Relaxed point defects in Y2GeGaIn (Pmc21)

Each is one defect in a periodic cell, named by the atoms that it adds and removes. Nearby atoms may have rearranged, and its site needn't be the most stable one. Unless it was free, the lattice is the bulk crystal's, which may come from another functional.

One Y vacancy (Ga12Ge12In12Y23), relaxed in r2SCAN:
59
Lattice="0 7.2503 -7.2446 0 -14.5006 0 -12.92 0 0" pbc="T T T"
Ga -10.809 -6.296 -6.362
Ga -6.46 -6.324 -6.358
Ga -2.111 -6.296 -6.362
Ga -10.762 0.921 -6.356
Ga -6.46 0.931 -6.355
Ga -2.158 0.921 -6.356
Y -8.615 -4.163 -5.967
Y -4.305 -4.163 -5.967
Y -8.614 3.098 -5.952
Y -4.306 3.098 -5.952
Y 0 3.089 -5.952
Y -8.632 -7.769 -4.89
Y -4.288 -7.769 -4.89
Y 0 -7.795 -4.88
Y -8.619 -0.556 -4.899
Y -4.301 -0.556 -4.899
Y 0 -0.594 -4.914
Ge -10.773 -9.938 -4.489
Ge -6.46 -9.942 -4.504
Ge -2.147 -9.938 -4.489
Ge -10.801 -2.715 -4.511
Ge -6.46 -2.697 -4.497
Ge -2.119 -2.715 -4.511
In -10.848 -5.47 -3.68
In -2.072 -5.47 -3.68
In -6.46 -5.496 -3.643
In -10.762 1.738 -3.637
In -6.46 1.748 -3.65
In -2.158 1.738 -3.637
Ga -10.763 -8.169 -2.717
Ga -6.46 -8.18 -2.741
Ga -2.157 -8.169 -2.717
Ga -10.766 -0.94 -2.739
Ga -6.46 -0.937 -2.733
Ga -2.154 -0.94 -2.739
Y 0 -3.116 -2.38
Y -8.616 -10.341 -2.331
Y -4.304 -10.341 -2.331
Y 0 -10.344 -2.307
Y -8.619 -3.101 -2.345
Y -4.301 -3.101 -2.345
Y -8.609 -6.71 -1.265
Y -4.311 -6.71 -1.265
Y 0 -6.717 -1.266
Y -8.614 0.54 -1.274
Y -4.306 0.54 -1.274
Y 0 0.593 -1.236
Ge -10.773 -11.822 -0.906
Ge -6.46 -11.808 -0.881
Ge -2.147 -11.822 -0.906
Ge -10.764 -4.555 -0.874
Ge -6.46 -4.553 -0.873
Ge -2.156 -4.555 -0.874
In -10.821 -9.046 -0.002
In -6.46 -8.999 -0.023
In -2.099 -9.046 -0.002
In -6.46 -1.753 -0.021
In -10.776 -1.741 -0.03
In -2.144 -1.741 -0.03

One In vacancy (Ga12Ge12In11Y24), relaxed in r2SCAN:
59
Lattice="0 7.2503 -7.2446 0 -14.5006 0 -12.92 0 0" pbc="T T T"
Ga -10.767 -6.314 -6.389
Ga -6.467 -6.314 -6.366
Ga -2.147 -6.314 -6.366
Ga -10.767 0.855 -6.384
Ga -6.458 0.927 -6.349
Ga -2.156 0.927 -6.349
Y -12.895 -4.149 -5.979
Y -8.638 -4.149 -5.979
Y -4.307 -4.148 -5.975
Y -12.91 3.09 -5.942
Y -8.623 3.09 -5.942
Y -4.307 3.099 -5.944
Y -12.909 -7.772 -4.893
Y -8.624 -7.772 -4.893
Y -4.307 -7.779 -4.907
Y -12.896 -0.557 -4.891
Y -8.638 -0.557 -4.891
Y -4.307 -0.571 -4.911
Ge -10.767 -9.892 -4.504
Ge -6.465 -9.935 -4.503
Ge -2.148 -9.935 -4.503
Ge -10.767 -2.702 -4.528
Ge -6.461 -2.713 -4.489
Ge -2.152 -2.713 -4.489
In -10.767 -5.476 -3.65
In -6.465 -5.491 -3.645
In -2.148 -5.491 -3.645
In -6.465 1.742 -3.645
In -2.149 1.742 -3.645
In -10.767 1.751 -3.641
Ga -10.767 -8.181 -2.667
Ga -6.457 -8.169 -2.734
Ga -2.157 -8.169 -2.734
Ga -10.767 -0.96 -2.734
Ga -6.465 -0.941 -2.734
Ga -2.149 -0.941 -2.734
Y -12.9 -10.331 -2.34
Y -8.633 -10.331 -2.34
Y -4.307 -10.325 -2.322
Y -12.911 -3.107 -2.336
Y -8.622 -3.107 -2.336
Y -4.307 -3.103 -2.324
Y -12.899 -6.698 -1.264
Y -8.634 -6.698 -1.264
Y -12.909 0.541 -1.284
Y -8.624 0.541 -1.284
Y -4.307 0.531 -1.279
Y -4.307 -6.73 -1.25
Ge -10.767 -11.772 -0.899
Ge -6.459 -11.81 -0.898
Ge -2.155 -11.81 -0.898
Ge -6.462 -4.555 -0.866
Ge -2.152 -4.555 -0.866
Ge -10.767 -4.55 -0.831
In -6.606 -9.01 -0.025
In -2.007 -9.01 -0.025
In -10.767 -1.75 -0.023
In -6.472 -1.751 -0.022
In -2.141 -1.751 -0.022

One Ga vacancy (Ga11Ge12In12Y24), relaxed in r2SCAN:
59
Lattice="0 7.2503 -7.2446 0 -14.5006 0 -12.92 0 0" pbc="T T T"
Ga -6.472 -6.321 -6.364
Ga -2.141 -6.321 -6.364
Ga -10.767 0.918 -6.378
Ga -6.469 0.92 -6.355
Ga -2.144 0.92 -6.355
Ga -10.767 -6.322 -6.347
Y -4.307 -4.154 -5.955
Y -8.609 3.086 -5.969
Y -4.307 3.087 -5.964
Y -0.004 3.086 -5.969
Y -12.895 -4.14 -5.944
Y -8.639 -4.14 -5.944
Y -12.917 -7.791 -4.886
Y -8.616 -7.791 -4.886
Y -4.307 -7.789 -4.898
Y -12.879 -0.54 -4.892
Y -8.654 -0.54 -4.892
Y -4.307 -0.54 -4.882
Ge -6.461 -9.947 -4.498
Ge -2.153 -9.947 -4.498
Ge -6.469 -2.699 -4.498
Ge -2.144 -2.699 -4.498
Ge -10.767 4.532 -4.532
Ge -10.767 -2.603 -4.413
In -10.767 -5.479 -3.668
In -6.468 -5.495 -3.65
In -2.145 -5.495 -3.65
In -10.767 1.716 -3.628
In -6.451 1.75 -3.647
In -2.162 1.75 -3.647
Ga -10.767 -8.191 -2.736
Ga -6.457 -8.18 -2.732
Ga -2.156 -8.18 -2.732
Ga -6.532 -0.929 -2.731
Ga -2.081 -0.929 -2.731
Y -8.614 -10.336 -2.337
Y -4.307 -10.343 -2.332
Y 0.001 -10.336 -2.337
Y -12.878 -3.094 -2.333
Y -8.655 -3.094 -2.333
Y -4.307 -3.079 -2.335
Y -12.913 -6.719 -1.276
Y -8.621 -6.719 -1.276
Y -4.307 -6.708 -1.272
Y -4.307 0.535 -1.277
Y -12.873 0.555 -1.265
Y -8.66 0.555 -1.265
Ge -10.767 -11.798 -0.874
Ge -6.471 -11.812 -0.881
Ge -2.142 -11.812 -0.881
Ge -10.767 -4.587 -0.896
Ge -6.471 -4.554 -0.887
Ge -2.143 -4.554 -0.887
In -10.767 -1.731 -0.083
In -10.767 -9.029 0
In -6.47 -9.005 -0.018
In -2.144 -9.005 -0.018
In -6.459 -1.747 -0.024
In -2.154 -1.747 -0.024

One Ge vacancy (Ga12Ge11In12Y24), relaxed in r2SCAN:
59
Lattice="0 7.2503 -7.2446 0 -14.5006 0 -12.92 0 0" pbc="T T T"
In -10.767 -1.77 -7.206
Ga -10.767 -6.319 -6.353
Ga -6.472 -6.313 -6.356
Ga -2.142 -6.313 -6.356
Ga -6.461 0.931 -6.351
Ga -2.152 0.931 -6.351
Ga -10.767 0.941 -6.348
Y -12.887 -4.162 -5.968
Y -8.646 -4.162 -5.968
Y -4.307 -4.155 -5.954
Y -12.913 3.092 -5.955
Y -8.62 3.092 -5.955
Y -4.307 3.088 -5.957
Y -12.912 -7.801 -4.896
Y -8.621 -7.801 -4.896
Y -4.307 -7.79 -4.901
Y -4.307 -0.555 -4.898
Y -12.918 -0.525 -4.9
Y -8.616 -0.525 -4.9
Ge -6.46 -9.95 -4.501
Ge -2.154 -9.95 -4.501
Ge -10.767 -9.944 -4.491
Ge -6.511 -2.702 -4.498
Ge -2.102 -2.702 -4.498
In -6.45 -5.505 -3.654
In -2.163 -5.505 -3.654
In -10.767 -5.435 -3.649
In -10.767 1.707 -3.631
In -6.454 1.752 -3.644
In -2.16 1.752 -3.644
Ga -10.767 -1.074 -2.875
Ga -10.767 -8.151 -2.71
Ga -6.466 -8.183 -2.736
Ga -2.148 -8.183 -2.736
Ga -6.461 -0.931 -2.732
Ga -2.153 -0.931 -2.732
Y -12.913 -10.346 -2.346
Y -8.62 -10.346 -2.346
Y -4.307 -10.342 -2.331
Y -8.61 -3.095 -2.315
Y -4.307 -3.094 -2.342
Y -0.003 -3.095 -2.315
Y -8.614 -6.702 -1.27
Y -4.307 -6.711 -1.276
Y 0 -6.702 -1.27
Y -12.899 0.524 -1.294
Y -8.634 0.524 -1.294
Y -4.307 0.542 -1.273
Ge -10.767 -11.791 -0.87
Ge -6.475 -11.799 -0.869
Ge -2.139 -11.799 -0.869
Ge -10.767 -4.531 -0.858
Ge -6.462 -4.547 -0.875
Ge -2.152 -4.547 -0.875
In -10.767 -1.74 -0.068
In -6.455 -9.006 -0.027
In -2.158 -9.006 -0.027
In -6.465 -1.748 -0.021
In -2.149 -1.748 -0.021
